Relaxed structures: Pm-3m HoTl(100) on I4/mcm Co2B(211)

4 cells of HoTl(100) on 2 of Co2B(211), with [001] along [11-3]; the film is strained by −2.2% and −3.6% in the plane and +6.3% along its normal. The learned potential PET-MAD placed the film on the substrate, for up to three pairs of terminations. DFT then relaxed up to 6 Å on each side of the interface, with the rest of the substrate held and the rest of the film rigid, and the same atoms of each slab alone.

The interface (24 B, 48 Co, 16 Ho and 16 Tl atoms), relaxed in r2SCAN+rVV10:
104
Lattice="3.3175 6.4487 0 -4.8249 6.4487 0 0 0 40.32" pbc="T T F"
B 0.905 3.121 6.806
B 0.151 9.569 6.806
Co -1.024 6.096 6.965
Co 3.047 6.096 6.965
Co -1.131 3.426 7.284
Co -2.99 7.739 7.304
Co 1.081 7.739 7.304
Co -1.884 9.875 7.284
Co -3.097 5.068 7.623
Co 0.974 5.068 7.623
B -0.201 1.595 7.782
B -0.955 8.044 7.782
B -2.06 6.518 8.758
B 2.011 6.518 8.758
Co 0.836 3.045 8.917
Co 0.082 9.494 8.917
Co -4.096 6.824 9.235
Co -0.025 6.824 9.235
Co -1.131 4.687 9.256
Co -1.884 11.136 9.256
Co -1.237 2.017 9.574
Co -1.991 8.466 9.574
B -3.166 4.993 9.733
B 0.905 4.993 9.733
B -0.201 3.467 10.709
B -0.954 9.916 10.709
Co -2.13 6.443 10.868
Co 1.942 6.443 10.868
Co 0.729 1.636 11.207
Co -2.236 3.773 11.186
Co 1.835 3.773 11.186
Co -0.025 8.085 11.207
Co -0.131 5.415 11.526
Co -0.885 11.864 11.526
B -1.307 1.942 11.685
B -2.06 8.39 11.685
B -3.166 6.865 12.66
B 0.905 6.865 12.66
Co -0.256 3.383 12.818
Co -1.012 9.834 12.822
Co -0.373 0.717 13.135
Co -1.129 7.169 13.136
Co -2.247 5.036 13.154
Co 1.828 5.034 13.159
Co -3.089 8.803 13.489
Co 0.982 8.805 13.492
B -0.21 5.334 13.632
B -0.962 11.783 13.639
B -1.282 3.84 14.555
B -2.042 10.275 14.583
Co -3.247 6.786 14.799
Co 0.832 6.782 14.792
Co -0.372 1.958 15.12
Co 0.736 4.108 15.091
Co -1.13 8.408 15.112
Co -0.022 10.559 15.101
Co -1.254 5.789 15.415
Co 2.817 5.777 15.429
B -3.153 8.703 15.614
B 0.897 8.692 15.621
Co -1.365 3.757 16.613
B -0.199 7.167 16.624
B -4.28 7.162 16.662
Co -2.124 10.212 16.687
Co 0.709 5.301 17.149
Co -2.217 7.569 17.137
Co 1.85 7.579 17.136
Co -3.361 5.303 17.167
Co 0.619 2.744 17.319
Co -0.146 9.176 17.343
B -1.33 5.744 17.453
B 2.749 5.784 17.472
Ho -1.524 3.698 19.157
Ho 0.06 7.046 19.238
Ho -3.948 7.174 19.309
Ho -2.1 10.273 19.289
Tl 0.403 3.236 21.56
Tl -3.138 4.958 21.551
Tl 2.033 6.414 21.57
Tl -1.58 8.098 21.617
Ho -0.589 5.633 23.43
Ho 1.056 8.867 23.376
Ho -2.131 10.541 23.628
Ho -3.832 7.313 23.667
Tl 0.212 3.263 25.56
Tl -3.03 4.875 25.56
Tl 1.871 6.487 25.56
Tl -1.371 8.099 25.56
Ho -0.58 5.681 27.543
Ho -3.822 7.293 27.543
Ho 1.079 8.905 27.543
Ho -2.163 10.517 27.543
Tl 0.214 3.266 29.577
Tl -3.027 4.879 29.577
Tl 1.873 6.491 29.577
Tl -1.369 8.103 29.577
Ho -0.581 5.681 31.542
Ho -3.823 7.293 31.542
Ho 1.078 8.905 31.542
Ho -2.164 10.517 31.542
Tl 0.213 3.26 33.391
Tl -3.029 4.872 33.391
Tl 1.871 6.484 33.391
Tl -1.371 8.096 33.391

The strained slab of Pm-3m HoTl(100) alone (16 Ho and 16 Tl atoms), relaxed in r2SCAN+rVV10:
32
Lattice="3.3175 6.4487 0 -4.8249 6.4487 0 0 0 28" pbc="T T F"
Ho -0.575 5.688 7.257
Ho -3.817 7.301 7.257
Ho 1.084 8.913 7.257
Ho -2.158 10.525 7.257
Tl 0.218 3.271 9.137
Tl -3.024 4.883 9.137
Tl 1.876 6.495 9.137
Tl -1.365 8.108 9.137
Ho -0.573 5.69 11.139
Ho -3.815 7.302 11.139
Ho 1.085 8.914 11.139
Ho -2.157 10.526 11.139
Tl 0.219 3.272 13.116
Tl -3.023 4.884 13.116
Tl 1.877 6.496 13.116
Tl -1.365 8.109 13.116
Ho -0.573 5.69 15.098
Ho -3.815 7.303 15.098
Ho 1.086 8.915 15.098
Ho -2.156 10.527 15.098
Tl 0.221 3.276 17.132
Tl -3.021 4.888 17.132
Tl 1.88 6.5 17.132
Tl -1.362 8.113 17.132
Ho -0.574 5.691 19.097
Ho -3.816 7.303 19.097
Ho 1.085 8.915 19.097
Ho -2.157 10.527 19.097
Tl 0.219 3.269 20.947
Tl -3.022 4.882 20.947
Tl 1.878 6.494 20.947
Tl -1.364 8.106 20.947
